Relaxed structures: Ag(001) on TiAl-ended Ti3AlC(001) (antiperovskite structure)

The metal film is strained to fit the substrate, and the learned potential PET-MAD placed it. DFT then relaxed the substrate's upper half and the film's two nearest planes, with the rest of the film rigid.

The substrate's slab alone (10 Al, 10 C and 30 Ti atoms), relaxed in r2SCAN+rVV10:
50
Lattice="4.1604 8.3208 0 -8.3208 4.1604 0 0 0 25.7932" pbc="T T F"
C -2.08 2.08 5.5
C -6.24 6.241 5.5
C -2.08 6.241 5.5
C 2.081 6.241 5.5
C -2.08 10.401 5.5
Ti -4.161 2.08 5.815
Ti 0 2.08 5.815
Ti -6.241 4.16 5.813
Ti -2.08 4.16 5.813
Ti 2.08 4.16 5.813
Ti -4.16 6.241 5.815
Ti 0 6.241 5.815
Ti -2.08 8.321 5.813
Ti 2.08 8.321 5.813
Ti -4.16 10.401 5.815
Al 0 0 7.746
Ti -2.08 2.08 7.746
Al -4.16 4.16 7.746
Al 0 4.16 7.746
Ti -6.241 6.241 7.746
Ti -2.08 6.241 7.746
Ti 2.08 6.241 7.746
Al -4.16 8.321 7.746
Al 0 8.321 7.746
Ti -2.08 10.401 7.746
Ti -4.16 2.08 9.827
C -2.08 2.08 9.827
Ti 0 2.08 9.827
Ti -6.241 4.16 9.827
Ti -2.08 4.16 9.827
Ti 2.08 4.16 9.827
C -6.241 6.241 9.827
Ti -4.16 6.241 9.827
C -2.08 6.241 9.827
Ti 0 6.241 9.827
C 2.08 6.241 9.827
Ti -2.08 8.321 9.827
Ti 2.08 8.321 9.827
Ti -4.16 10.401 9.827
C -2.08 10.401 9.827
Al 0 0 11.765
Al -4.16 4.16 11.765
Al 0 4.16 11.765
Al -4.16 8.321 11.765
Al 0 8.321 11.765
Ti -2.081 2.08 11.875
Ti -6.241 6.241 11.875
Ti -2.081 6.241 11.875
Ti 2.08 6.241 11.875
Ti -2.081 10.401 11.875

The strained film alone (40 Ag atoms), relaxed in r2SCAN+rVV10:
40
Lattice="4.1604 8.3208 0 -8.3208 4.1604 0 0 0 25.7932" pbc="T T F"
Ag 1.204 3.111 14.261
Ag -1.708 3.527 14.261
Ag -4.62 3.943 14.261
Ag -7.533 4.359 14.261
Ag 1.62 6.023 14.261
Ag -1.292 6.439 14.261
Ag -4.204 6.855 14.261
Ag 2.036 8.935 14.261
Ag -0.876 9.351 14.261
Ag -3.788 9.767 14.261
Ag -0.459 1.863 16.204
Ag -3.371 2.279 16.204
Ag -0.043 4.776 16.204
Ag -2.955 5.192 16.204
Ag -5.868 5.608 16.204
Ag 3.285 7.272 16.204
Ag 0.373 7.688 16.204
Ag -2.539 8.104 16.204
Ag -5.452 8.52 16.204
Ag -2.123 11.016 16.204
Ag 1.207 3.114 18.195
Ag -1.705 3.53 18.195
Ag -4.617 3.946 18.195
Ag -7.529 4.362 18.195
Ag 1.624 6.026 18.195
Ag -1.289 6.442 18.195
Ag -4.201 6.858 18.195
Ag 2.04 8.938 18.195
Ag -0.873 9.354 18.195
Ag -3.785 9.77 18.195
Ag -0.457 1.865 20.233
Ag -3.369 2.282 20.233
Ag -0.041 4.778 20.233
Ag -2.953 5.194 20.233
Ag -5.865 5.61 20.233
Ag 3.288 7.274 20.233
Ag 0.375 7.69 20.233
Ag -2.537 8.106 20.233
Ag -5.449 8.522 20.233
Ag -2.121 11.018 20.233
